Relaxed structures from a DFT study of the gas-phase reaction MoH2Cp2 + Si(OH)(NH2)3 → MoH2(OSi(NH2)3)Cp + CpH; second reactant: a molecular model of a silanol on nitride, surface modeled: silicon nitride

They can include metastable forms and fragments. Learned potentials proposed many of the starting structures.

A free molecule (5 C, 13 H, 1 Mo, 3 N, 1 O and 1 Si atoms, singlet), relaxed in ωB97X-D3(BJ):
24
pbc="F F F"
Mo -0.61 0.397 -0.525
C -2.403 1.715 -0.661
H -2.737 2.329 0.174
C -1.419 2.07 -1.648
H -0.879 3.016 -1.711
C -1.31 0.966 -2.564
H -0.662 0.907 -3.437
C -2.262 -0.022 -2.166
H -2.411 -0.987 -2.646
C -2.924 0.432 -1.012
H -3.673 -0.123 -0.45
H -0.444 -1.118 -1.209
H -1.507 -0.387 0.646
N 2.375 -1.889 0.32
H 2.968 -2.633 0.651
H 1.705 -2.215 -0.36
Si 1.929 -0.604 1.36
N 3.398 0.057 1.914
H 3.409 0.733 2.662
H 4.187 0.15 1.295
N 0.982 -0.838 2.768
H -0.019 -0.922 2.668
H 1.332 -1.396 3.531
O 0.974 0.362 0.402
